Relaxed surfaces of Ti19N16Ge4 (R-3m)

Miller indices refer to the conventional cell with roughly a = 3.0 Å, c = 160.6 Å. A slab's termination, or an adsorbate's site, needn't be the most stable one. Unless it was free, the lattice is the bulk crystal's, which may come from another functional.

A (0001) slab (4 Ge, 16 N and 19 Ti atoms), relaxed in r2SCAN:
39
Lattice="2.9985 0 0 -1.4992 2.5968 0 0 0 65.8025" pbc="T T F"
Ge 0 0 7.121
Ti 1.499 0.866 9.38
N 0 1.731 10.508
Ti 0 0 11.734
N 1.499 0.866 12.968
Ti 0 1.731 14.202
N 0 0 15.42
Ti 1.499 0.866 16.649
N 0 1.731 17.873
Ti 0 0 19.03
Ge 1.499 0.866 21.107
Ti 0 0 23.194
N 0 1.731 24.346
Ti 1.499 0.866 25.556
N 0 0 26.791
Ti 0 1.731 28.029
N 1.499 0.866 29.24
Ti 0 0 30.453
N 0 1.731 31.679
Ti 1.499 0.866 32.901
N 0 0 34.123
Ti 0 1.731 35.35
N 1.499 0.866 36.563
Ti 0 0 37.773
N 0 1.731 39.012
Ti 1.499 0.866 40.247
N 0 0 41.457
Ti 0 1.731 42.608
Ge 1.499 0.866 44.695
Ti 0 1.731 46.773
N 0 0 47.929
Ti 1.499 0.866 49.153
N 0 1.731 50.383
Ti 0 0 51.601
N 1.499 0.866 52.835
Ti 0 1.731 54.068
N 0 0 55.294
Ti 1.499 0.866 56.422
Ge 0 1.731 58.682

A (0 1 -1 26) slab (20 Ge, 80 N and 95 Ti atoms), relaxed in r2SCAN with the first 91 atoms held:
195
Lattice="2.9985 0 0 0 58.0719 0 0 0 28.6442" pbc="T T F"
Ti 1.499 35.799 11.635
Ti 1.499 18.106 11.708
Ge 1.499 53.847 11.711
Ti 0 56.101 11.719
N 0 7.212 11.823
Ti 0 38.372 11.778
Ti 1.499 40.964 11.928
N 0 16.645 12.033
Ti 1.499 5.75 12.148
Ti 0 25.827 12.138
Ge 1.499 28.081 12.146
Ti 0 43.556 12.079
Ti 1.499 46.129 12.222
Ge 0 13.049 12.399
Ti 1.499 15.229 12.377
Ti 0 48.74 12.38
N 0 4.287 12.472
N 1.499 24.422 12.486
Ti 1.499 51.256 12.499
N 0 31.399 12.602
Ti 1.499 2.823 12.796
Ti 0 22.965 12.812
N 1.499 33.989 12.752
N 0 36.583 12.904
N 0 1.35 13.115
N 1.499 21.5 13.135
N 1.499 39.166 13.05
N 0 41.756 13.2
N 1.499 44.338 13.347
Ti 1.499 57.956 13.438
Ti 0 20.026 13.455
N 0 46.933 13.499
N 1.499 49.523 13.648
N 1.499 18.563 13.779
Ti 0 29.666 13.751
N 0 56.5 13.765
Ti 0 7.621 13.874
Ge 1.499 9.801 13.851
Ti 1.499 32.182 13.87
Ti 0 34.793 14.029
Ti 0 17.099 14.102
Ge 0 52.841 14.104
Ti 1.499 55.094 14.113
N 1.499 6.205 14.217
Ti 1.499 37.366 14.171
Ti 0 39.958 14.322
N 1.499 15.638 14.427
Ti 0 4.744 14.542
Ti 1.499 24.821 14.531
Ge 0 27.074 14.54
Ti 1.499 42.55 14.473
Ti 0 45.122 14.615
Ge 1.499 12.042 14.793
Ti 0 14.222 14.771
Ti 1.499 47.734 14.774
N 1.499 3.28 14.866
N 0 23.416 14.88
Ti 0 50.25 14.893
N 1.499 30.393 14.996
N 0 32.982 15.146
Ti 0 1.817 15.189
Ti 1.499 21.959 15.206
N 1.499 35.577 15.297
N 0 38.16 15.444
N 1.499 0.344 15.509
N 0 20.493 15.529
N 1.499 40.749 15.594
N 0 43.332 15.741
Ti 1.499 19.02 15.849
Ti 0 56.95 15.832
N 1.499 45.927 15.892
N 0 48.516 16.042
Ti 1.499 28.659 16.145
Ge 0 8.795 16.245
N 0 17.557 16.172
N 1.499 55.494 16.158
Ti 1.499 6.615 16.267
Ti 0 31.175 16.264
Ti 1.499 33.787 16.423
Ti 1.499 16.093 16.496
Ge 1.499 51.835 16.498
Ti 0 54.088 16.507
N 0 5.199 16.611
Ti 0 36.359 16.565
Ti 1.499 38.951 16.716
N 0 14.632 16.821
Ti 1.499 3.738 16.936
Ti 0 23.815 16.925
Ge 1.499 26.068 16.934
Ti 0 41.543 16.867
Ti 1.499 44.116 17.009
Ge 1.499 30.001 7.313
Ti 0 27.731 7.491
N 1.499 26.375 7.644
Ti 0 24.969 8.16
N 1.499 23.475 8.333
N 1.499 41.065 8.48
N 0 43.737 8.627
Ti 0 22.053 8.801
N 1.499 46.338 8.796
N 1.499 20.591 8.944
Ti 0 31.633 8.916
N 0 48.95 8.921
Ge 1.499 11.76 8.957
Ti 0 9.556 9.196
Ti 1.499 34.195 9.195
N 1.499 51.65 9.15
Ti 0 41.987 9.283
N 1.499 8.192 9.376
Ti 0 19.186 9.433
Ti 0 36.812 9.378
Ti 1.499 39.49 9.443
Ti 1.499 44.564 9.462
N 1.499 17.691 9.596
Ti 0 47.152 9.612
Ge 1.499 14.173 9.656
Ge 0 29.129 9.698
Ti 1.499 26.822 9.786
Ti 1.499 49.728 9.752
Ti 0 6.768 9.868
Ti 0 16.339 9.974
N 1.499 5.26 10.051
N 0 25.415 10.109
N 1.499 32.385 10.15
Ti 0 52.225 10.091
N 0 34.986 10.332
Ti 0 3.821 10.524
Ti 1.499 23.965 10.455
N 1.499 37.57 10.491
N 1.499 2.352 10.678
N 0 22.501 10.744
N 0 40.159 10.681
N 1.499 42.741 10.844
N 0 45.357 11.019
Ti 1.499 21.037 11.074
Ti 0 0.921 11.16
N 1.499 47.961 11.155
N 0 50.568 11.267
N 1.499 57.476 11.324
Ge 0 10.841 11.398
N 0 19.573 11.402
Ti 1.499 30.667 11.375
Ti 0 33.179 11.441
Ti 1.499 8.617 11.526
Ti 1.499 13.226 17.118
N 0 2.271 17.242
Ge 0 11.002 17.245
Ti 0 46.738 17.2
N 1.499 22.439 17.321
Ti 1.499 49.243 17.266
N 0 29.358 17.388
Ti 0 20.923 17.484
N 1.499 31.966 17.526
Ti 1.499 0.807 17.57
N 0 34.564 17.673
N 1.499 37.165 17.852
N 0 57.415 17.9
N 1.499 19.492 17.967
N 0 39.739 18.003
Ti 0 18.023 18.121
N 1.499 42.333 18.156
Ti 1.499 55.95 18.188
N 0 44.931 18.299
N 1.499 47.531 18.489
N 0 54.501 18.535
N 1.499 16.583 18.593
Ti 0 27.699 18.554
Ti 0 5.505 18.67
Ti 0 15.076 18.776
Ti 1.499 30.191 18.892
Ti 1.499 35.248 18.906
Ge 0 50.787 18.945
Ti 1.499 53.094 18.858
N 1.499 4.152 19.048
Ge 1.499 7.67 18.988
Ti 0 37.922 18.968
Ti 0 32.758 19.07
Ti 1.499 40.526 19.14
Ti 0 2.657 19.211
N 1.499 13.651 19.269
Ti 0 43.125 19.293
Ti 0 12.287 19.448
Ti 1.499 45.725 19.446
N 1.499 28.28 19.498
N 1.499 1.253 19.701
Ge 1.499 10.083 19.688
N 0 30.981 19.748
Ti 0 48.286 19.73
Ti 0 57.863 19.843
N 1.499 33.661 19.875
N 1.499 56.441 20.311
Ti 0 54.948 20.484
N 1.499 53.541 21
Ti 0 52.186 21.151
Ge 1.499 49.915 21.329

A (1 0 -1 22) slab (20 Ge, 80 N and 95 Ti atoms), relaxed in r2SCAN with the first 119 atoms held:
195
Lattice="2.9985 0 0 0 56.8198 0 0 0 31.2616" pbc="T T F"
N 1.499 36.836 11.964
N 0 44.603 11.957
Ge 0 28.304 12.243
Ti 1.499 30.557 12.361
Ti 0 38.268 12.374
Ti 1.499 46.037 12.366
N 0 17.17 12.529
N 1.499 19.763 12.525
N 0 22.369 12.517
N 1.499 24.96 12.514
Ti 0 1.385 12.631
Ti 1.499 3.993 12.622
Ti 0 6.589 12.618
Ti 1.499 9.134 12.631
Ti 1.499 55.676 12.612
Ge 1.499 13.89 12.777
N 0 31.933 12.79
N 1.499 39.713 12.778
N 0 47.492 12.767
Ti 1.499 33.366 13.199
Ti 0 41.155 13.184
Ti 1.499 48.944 13.17
Ge 1.499 11.599 13.592
N 0 34.817 13.601
N 1.499 42.597 13.59
N 0 50.377 13.579
Ti 1.499 16.355 13.737
Ti 1.499 21.496 13.746
Ti 0 24.104 13.737
N 1.499 5.726 13.843
N 0 8.32 13.84
Ti 0 18.9 13.751
Ti 1.499 26.634 13.756
N 1.499 0.529 13.855
N 0 3.121 13.852
Ti 1.499 36.272 14.002
Ti 0 44.041 13.995
Ti 1.499 51.753 14.008
Ge 0 54.005 14.125
N 0 37.706 14.411
N 1.499 45.474 14.404
Ge 1.499 29.174 14.69
Ti 0 31.427 14.807
Ti 1.499 39.138 14.82
Ti 0 46.908 14.813
N 1.499 18.04 14.976
N 0 20.634 14.972
N 1.499 23.239 14.963
N 0 25.83 14.961
Ti 1.499 2.256 15.078
Ti 0 4.864 15.069
Ti 1.499 7.459 15.064
Ti 0 10.004 15.078
Ti 0 56.546 15.059
Ge 0 14.76 15.223
N 1.499 32.803 15.236
N 0 40.583 15.225
N 1.499 48.363 15.214
Ti 0 34.236 15.645
Ti 1.499 42.025 15.631
Ti 0 49.814 15.616
Ge 0 12.47 16.038
N 1.499 35.687 16.048
N 0 43.467 16.037
N 1.499 51.247 16.025
Ti 0 17.226 16.184
Ti 1.499 19.771 16.197
Ti 0 22.366 16.193
Ti 1.499 24.975 16.184
Ti 0 27.504 16.203
N 0 1.4 16.301
N 1.499 3.991 16.298
N 0 6.597 16.29
N 1.499 9.19 16.286
Ti 0 37.142 16.449
Ti 1.499 44.911 16.441
Ti 0 52.623 16.455
Ge 1.499 54.876 16.572
N 1.499 38.576 16.858
N 0 46.344 16.851
Ge 0 30.045 17.136
Ti 1.499 32.297 17.254
Ti 0 40.009 17.267
Ti 1.499 47.778 17.259
N 0 18.91 17.422
N 1.499 21.504 17.418
N 0 24.11 17.41
N 1.499 26.701 17.407
Ti 1.499 0.596 17.506
Ti 0 3.126 17.525
Ti 1.499 5.734 17.516
Ti 0 8.33 17.511
Ti 1.499 10.875 17.524
Ge 1.499 15.631 17.67
N 0 33.673 17.683
N 1.499 41.453 17.672
N 0 49.233 17.66
Ti 1.499 35.106 18.092
Ti 0 42.895 18.077
Ti 1.499 50.684 18.063
Ge 1.499 13.34 18.485
N 0 36.557 18.494
N 1.499 44.337 18.483
N 0 52.117 18.472
Ti 1.499 18.096 18.63
Ti 0 20.641 18.644
Ti 1.499 23.237 18.639
Ti 0 25.845 18.63
Ti 1.499 28.374 18.649
N 1.499 2.27 18.748
N 0 4.861 18.745
N 1.499 7.467 18.737
N 0 10.06 18.733
Ti 1.499 38.012 18.896
Ti 0 45.782 18.888
Ti 1.499 53.493 18.901
Ge 0 55.746 19.018
N 0 39.446 19.304
N 1.499 47.214 19.297
Ge 0 26.638 7.332
Ti 1.499 28.913 7.629
N 1.499 18.035 7.827
N 0 30.261 7.849
N 0 15.343 7.92
N 0 20.725 7.853
Ti 1.499 31.647 8.439
Ti 0 17.185 8.632
Ti 1.499 19.767 8.591
N 0 33.127 8.699
Ti 1.499 14.69 8.823
Ti 0 22.261 8.901
Ti 1.499 24.909 8.86
Ti 1.499 34.527 9.244
N 0 35.989 9.468
Ge 1.499 27.399 9.743
N 0 24.145 10.028
Ti 0 29.7 9.963
Ti 1.499 37.378 10.042
Ge 0 12.885 10.132
N 1.499 16.263 10.107
N 0 18.892 10.093
N 1.499 21.517 10.103
N 0 38.869 10.294
N 1.499 31.089 10.359
Ti 0 32.504 10.788
Ti 1.499 40.263 10.857
Ge 0 10.653 11.105
N 0 41.737 11.093
N 1.499 33.962 11.152
Ti 1.499 18.012 11.285
Ti 0 20.619 11.299
Ti 1.499 23.288 11.267
Ti 0 15.493 11.351
Ti 0 25.785 11.354
Ti 0 35.422 11.566
Ti 1.499 43.115 11.672
N 0 56.413 11.723
N 0 27.637 19.538
Ti 1.499 40.934 19.59
Ti 0 48.628 19.696
Ti 0 1.445 19.908
Ti 0 11.737 19.911
Ti 1.499 3.942 19.994
Ti 0 6.611 19.962
Ti 1.499 9.218 19.976
N 1.499 50.088 20.109
Ge 0 16.577 20.157
N 0 42.312 20.168
Ti 1.499 43.787 20.404
Ti 0 51.546 20.474
N 1.499 52.961 20.903
N 0 45.18 20.968
Ge 0 14.345 21.13
N 0 3.085 21.234
N 1.499 5.713 21.159
N 0 8.338 21.169
N 1.499 10.967 21.154
Ti 1.499 46.672 21.219
Ti 0 54.35 21.299
Ge 1.499 56.651 21.519
N 0 48.061 21.794
Ti 1.499 49.523 22.017
Ti 1.499 2.322 22.402
Ti 0 4.969 22.36
Ti 1.499 12.54 22.439
Ti 0 10.045 22.629
N 0 50.922 22.563
Ti 1.499 7.463 22.671
Ti 1.499 52.403 22.823
N 0 11.887 23.341
N 0 6.505 23.408
N 1.499 9.195 23.435
N 0 53.789 23.413
Ti 1.499 55.137 23.633
Ge 0 0.592 23.93

A (0 1 -1 29) slab (20 Ge, 80 N and 95 Ti atoms), relaxed in r2SCAN with the first 109 atoms held:
195
Lattice="2.9985 0 0 1.4992 59.1267 0 0 0 29.614" pbc="T T F"
N 1.499 13.877 11.576
Ti 1.499 30.429 11.689
N 1.499 42.597 11.659
Ti 2.998 0.036 11.778
Ge 1.499 10.269 11.796
Ti 2.998 12.448 11.862
N 2.998 45.183 11.915
Ti 2.998 33.032 11.954
N 2.998 57.678 12.038
Ti 1.499 23.048 12.052
Ge 2.998 25.299 12.152
Ti 1.499 35.597 12.2
N 1.499 47.765 12.17
N 2.998 21.629 12.343
Ti 1.499 56.2 12.301
Ti 2.998 38.18 12.456
Ti 1.499 20.161 12.611
N 2.998 54.732 12.569
N 1.499 28.596 12.742
Ti 1.499 40.764 12.711
Ge 2.998 51.062 12.76
N 2.998 18.683 12.874
Ti 1.499 53.313 12.86
Ti 1.499 4.786 13.05
N 2.998 31.178 12.996
Ti 2.998 43.329 12.958
Ge 2.998 6.965 13.115
Ti 1.499 17.198 13.133
Ti 1.499 45.932 13.222
N 2.998 3.357 13.336
N 1.499 33.764 13.253
N 2.998 15.723 13.398
Ti 2.998 48.441 13.443
N 2.998 36.338 13.504
Ti 1.499 1.884 13.601
Ti 1.499 14.247 13.662
Ti 1.499 26.818 13.82
N 1.499 38.92 13.759
N 2.998 0.409 13.865
N 2.998 12.774 13.927
Ti 2.998 29.327 14.041
N 2.998 41.495 14.01
Ge 2.998 9.166 14.148
Ti 2.998 58.06 14.129
Ti 1.499 11.346 14.213
Ti 1.499 31.93 14.305
N 1.499 44.081 14.267
Ti 2.998 21.945 14.403
N 1.499 56.575 14.389
Ge 1.499 24.196 14.503
N 2.998 46.662 14.521
Ti 2.998 34.494 14.551
N 1.499 20.527 14.694
Ti 2.998 55.098 14.652
Ti 1.499 37.078 14.807
N 1.499 53.629 14.92
Ti 2.998 19.058 14.962
N 2.998 27.494 15.093
Ti 2.998 39.662 15.063
Ge 1.499 49.959 15.111
N 1.499 17.581 15.225
Ti 2.998 52.211 15.211
N 1.499 30.075 15.347
Ti 1.499 42.226 15.309
Ti 2.998 3.684 15.401
Ge 1.499 5.863 15.466
Ti 2.998 16.096 15.485
N 2.998 32.661 15.604
Ti 2.998 44.829 15.573
N 1.499 2.255 15.687
N 1.499 14.62 15.749
Ti 1.499 47.338 15.794
N 1.499 35.236 15.855
Ti 2.998 0.782 15.952
Ti 2.998 13.145 16.013
N 2.998 37.818 16.11
Ti 2.998 25.715 16.171
N 2.998 58.433 16.216
N 1.499 11.672 16.278
Ti 1.499 28.224 16.392
N 1.499 40.392 16.361
Ge 1.499 8.064 16.499
Ti 1.499 56.958 16.481
Ti 2.998 10.243 16.564
N 2.998 42.978 16.618
Ti 2.998 30.827 16.656
N 2.998 55.473 16.74
Ti 1.499 20.843 16.754
Ge 2.998 23.094 16.854
Ti 1.499 33.392 16.903
N 1.499 45.56 16.872
N 2.998 19.424 17.045
Ti 1.499 53.995 17.003
Ti 2.998 35.976 17.158
Ti 1.499 17.956 17.313
N 2.998 52.527 17.271
N 1.499 26.391 17.444
Ti 1.499 38.559 17.414
Ge 2.998 48.857 17.462
N 2.998 16.478 17.576
Ti 1.499 51.108 17.562
N 2.998 28.973 17.699
Ti 2.998 41.124 17.66
Ti 1.499 2.581 17.752
Ge 2.998 4.76 17.818
Ti 1.499 14.993 17.836
Ti 1.499 43.727 17.925
N 2.998 1.153 18.038
N 1.499 31.559 17.955
Ge 2.998 27.416 7.412
Ti 1.499 25.14 7.49
N 2.998 23.778 7.584
Ti 1.499 22.352 8.041
N 2.998 20.854 8.157
Ti 1.499 19.408 8.568
N 2.998 17.949 8.653
Ti 1.499 16.533 9.092
Ti 1.499 28.978 9.077
N 2.998 15.018 9.172
Ge 2.998 11.357 9.317
Ti 2.998 31.516 9.466
N 2.998 43.584 9.501
Ti 1.499 13.7 9.555
Ti 2.998 24.137 9.742
Ti 1.499 34.114 9.713
N 1.499 46.257 9.74
Ge 1.499 26.446 9.754
N 1.499 22.718 10.006
Ti 2.998 36.702 9.97
N 2.998 48.945 10.111
Ti 1.499 39.295 10.247
Ti 2.998 21.256 10.295
Ti 1.499 44.455 10.344
N 2.998 29.683 10.351
Ti 2.998 41.963 10.41
N 1.499 19.782 10.525
N 1.499 32.27 10.639
Ti 2.998 47.007 10.632
Ge 1.499 8.021 10.673
Ti 2.998 5.807 10.799
Ti 2.998 18.311 10.801
N 1.499 4.438 10.91
N 2.998 34.858 10.881
N 1.499 16.835 11.071
N 1.499 37.443 11.138
Ti 1.499 49.481 11.08
Ti 2.998 15.344 11.338
N 1.499 1.475 11.425
Ti 2.998 2.987 11.353
N 2.998 40.009 11.392
Ti 2.998 27.922 11.49
Ti 2.998 46.238 18.126
N 2.998 13.554 18.188
N 2.998 34.165 18.165
Ti 1.499 12.042 18.261
Ti 2.998 58.812 18.276
N 1.499 36.734 18.434
Ti 1.499 24.676 18.536
N 1.499 57.321 18.543
N 2.998 10.592 18.704
N 2.998 39.312 18.73
Ti 1.499 9.223 18.815
Ti 2.998 55.845 18.813
Ge 2.998 7.008 18.941
Ti 2.998 27.158 18.995
N 1.499 41.885 18.989
N 1.499 54.374 19.089
Ti 1.499 29.716 19.255
N 2.998 44.474 19.268
Ti 2.998 52.901 19.319
N 2.998 25.198 19.502
Ti 2.998 32.279 19.498
N 1.499 51.438 19.607
Ti 2.998 37.351 19.7
Ti 1.499 34.851 19.763
N 1.499 27.884 19.868
Ti 1.499 40.023 19.873
Ge 1.499 47.71 19.861
Ti 2.998 50.02 19.873
Ti 2.998 1.329 20.059
N 2.998 30.492 20.114
Ti 2.998 42.636 20.15
Ge 1.499 3.673 20.296
N 1.499 0.012 20.442
N 1.499 33.091 20.362
Ti 1.499 45.174 20.534
Ti 1.499 57.624 20.522
N 2.998 35.745 20.601
Ti 1.499 54.749 21.047
N 2.998 56.207 20.96
N 2.998 53.302 21.457
Ti 1.499 51.804 21.573
N 2.998 50.379 22.03
Ti 1.499 49.016 22.125
Ge 2.998 46.74 22.203

A (0 1 -1 23) slab (20 Ge, 80 N and 95 Ti atoms), relaxed in r2SCAN with the first 100 atoms held:
195
Lattice="2.9985 0 0 1.4992 57.1157 0 0 0 29.3421" pbc="T T F"
Ti 1.499 44.086 11.586
Ti 2.998 46.605 11.599
N 1.499 14.899 11.814
N 1.499 54.789 11.873
Ti 2.998 13.45 12.199
Ge 2.998 23.435 12.218
Ge 1.499 6.148 12.254
Ti 1.499 21.183 12.304
Ti 2.998 53.338 12.256
Ti 2.998 3.971 12.367
N 1.499 26.769 12.534
N 1.499 12.004 12.584
N 2.998 29.363 12.575
N 1.499 31.962 12.618
N 1.499 51.897 12.644
N 2.998 19.793 12.711
N 2.998 34.548 12.657
N 1.499 37.142 12.698
N 2.998 39.729 12.736
N 1.499 2.571 12.77
N 1.499 42.327 12.779
N 2.998 44.921 12.82
Ti 2.998 10.604 12.987
Ge 1.499 8.427 13.101
Ti 1.499 18.352 13.098
Ge 1.499 48.255 13.137
Ti 2.998 50.507 13.051
Ti 2.998 1.124 13.156
N 2.998 16.901 13.482
N 2.998 56.791 13.541
Ti 1.499 25.086 13.755
Ti 2.998 27.605 13.768
Ti 1.499 30.22 13.818
Ti 1.499 15.442 13.863
Ti 2.998 32.797 13.852
Ti 1.499 35.393 13.894
Ti 2.998 37.989 13.936
Ti 1.499 55.343 13.925
Ti 1.499 40.565 13.971
Ti 2.998 43.181 14.02
Ti 1.499 45.699 14.033
N 2.998 13.994 14.248
N 2.998 53.884 14.306
Ti 1.499 12.545 14.633
Ge 2.998 5.243 14.687
Ti 2.998 20.278 14.738
Ge 1.499 22.53 14.652
Ti 1.499 52.433 14.69
Ti 1.499 3.066 14.801
N 2.998 11.099 15.018
N 2.998 25.864 14.968
N 1.499 28.458 15.009
N 1.499 18.888 15.144
N 2.998 31.057 15.052
N 1.499 33.643 15.091
N 2.998 36.237 15.132
N 2.998 50.992 15.078
N 2.998 1.665 15.204
N 1.499 38.824 15.17
N 2.998 41.422 15.213
N 1.499 44.016 15.254
Ti 1.499 9.699 15.421
Ge 2.998 7.522 15.535
Ti 2.998 17.447 15.532
Ti 1.499 49.602 15.484
Ti 1.499 0.219 15.59
Ge 2.998 47.35 15.571
N 1.499 15.996 15.916
N 1.499 55.886 15.974
Ti 2.998 24.181 16.189
Ti 1.499 26.699 16.202
Ti 2.998 14.537 16.297
Ti 2.998 29.315 16.252
Ti 1.499 31.891 16.286
Ti 2.998 34.487 16.328
Ti 1.499 37.084 16.37
Ti 2.998 39.66 16.405
Ti 2.998 54.438 16.359
Ti 1.499 42.275 16.454
Ti 2.998 44.794 16.467
N 1.499 13.089 16.682
N 1.499 52.979 16.74
Ge 1.499 4.338 17.121
Ti 2.998 11.64 17.066
Ge 2.998 21.625 17.086
Ti 2.998 51.528 17.124
Ti 2.998 2.16 17.235
Ti 1.499 19.373 17.172
N 1.499 24.959 17.402
N 2.998 27.553 17.443
N 1.499 10.194 17.452
N 1.499 30.151 17.486
N 2.998 32.738 17.524
N 1.499 50.087 17.512
N 1.499 0.76 17.638
N 2.998 17.983 17.578
N 1.499 35.332 17.566
N 2.998 37.918 17.604
N 1.499 40.517 17.647
N 2.998 43.111 17.688
Ge 2.998 25.144 7.305
Ti 1.499 22.887 7.581
N 2.998 21.539 7.791
N 2.998 36.241 8.017
N 1.499 38.922 8.043
N 2.998 41.531 8.101
N 1.499 44.148 8.12
N 2.998 46.846 8.229
Ti 1.499 20.156 8.366
N 2.998 18.672 8.601
Ti 1.499 26.837 8.839
Ti 1.499 37.199 8.773
Ti 2.998 39.785 8.84
Ti 1.499 42.38 8.881
Ti 2.998 44.96 8.917
Ti 2.998 29.402 9.003
Ti 1.499 17.271 9.126
Ti 1.499 32.028 9.082
Ti 2.998 34.713 9.055
Ti 1.499 47.471 9.137
N 2.998 15.816 9.328
Ge 2.998 6.994 9.736
Ge 1.499 24.373 9.728
Ti 1.499 14.431 9.871
Ti 2.998 22.075 9.913
Ti 1.499 4.807 10.041
N 2.998 27.641 10.04
N 2.998 12.945 10.103
N 1.499 30.241 10.108
N 2.998 32.827 10.167
N 2.998 3.445 10.267
Ge 2.998 9.433 10.315
N 1.499 20.684 10.294
N 1.499 35.435 10.256
N 2.998 38.026 10.3
N 1.499 40.647 10.362
N 2.998 43.256 10.392
N 1.499 45.871 10.397
N 2.998 52.575 10.363
Ti 1.499 11.61 10.54
Ge 2.998 49.198 10.647
Ti 1.499 51.5 10.63
Ti 2.998 19.249 10.701
Ti 1.499 2.038 10.83
N 1.499 17.799 11.05
N 2.998 0.542 11.082
Ti 2.998 25.982 11.34
Ti 1.499 28.489 11.298
Ti 2.998 16.351 11.439
Ti 2.998 31.088 11.371
Ti 1.499 33.663 11.421
Ti 2.998 36.326 11.461
Ti 1.499 38.893 11.509
Ti 2.998 41.461 11.522
Ti 2.998 56.241 11.61
Ti 2.998 8.802 17.809
Ti 1.499 16.493 17.845
Ti 2.998 48.702 17.928
Ge 1.499 6.585 18.027
Ti 1.499 56.449 18
Ge 1.499 46.414 18.127
N 2.998 15.093 18.395
N 2.998 54.987 18.389
Ti 1.499 13.632 18.609
Ti 1.499 23.338 18.63
Ti 1.499 33.555 18.611
Ti 2.998 30.885 18.679
Ti 2.998 36.158 18.678
Ti 1.499 38.753 18.719
Ti 2.998 41.358 18.754
Ti 1.499 53.542 18.754
Ti 2.998 25.84 18.873
Ti 1.499 28.407 18.949
Ti 1.499 43.895 18.928
N 2.998 12.216 19.142
N 2.998 52.096 19.154
Ti 1.499 10.719 19.387
Ti 1.499 50.604 19.528
N 2.998 23.952 19.551
Ti 1.499 1.174 19.675
N 1.499 26.66 19.7
N 2.998 29.343 19.717
Ge 2.998 3.34 19.913
N 2.998 9.318 19.94
N 2.998 49.166 19.963
N 1.499 56.952 20.101
Ti 1.499 7.963 20.175
Ti 2.998 55.467 20.326
Ti 1.499 47.794 20.428
Ge 2.998 5.775 20.507
Ge 2.998 45.537 20.48
N 1.499 54.106 20.866
Ti 2.998 52.672 21.059
N 1.499 51.238 21.627
Ti 2.998 49.916 21.823
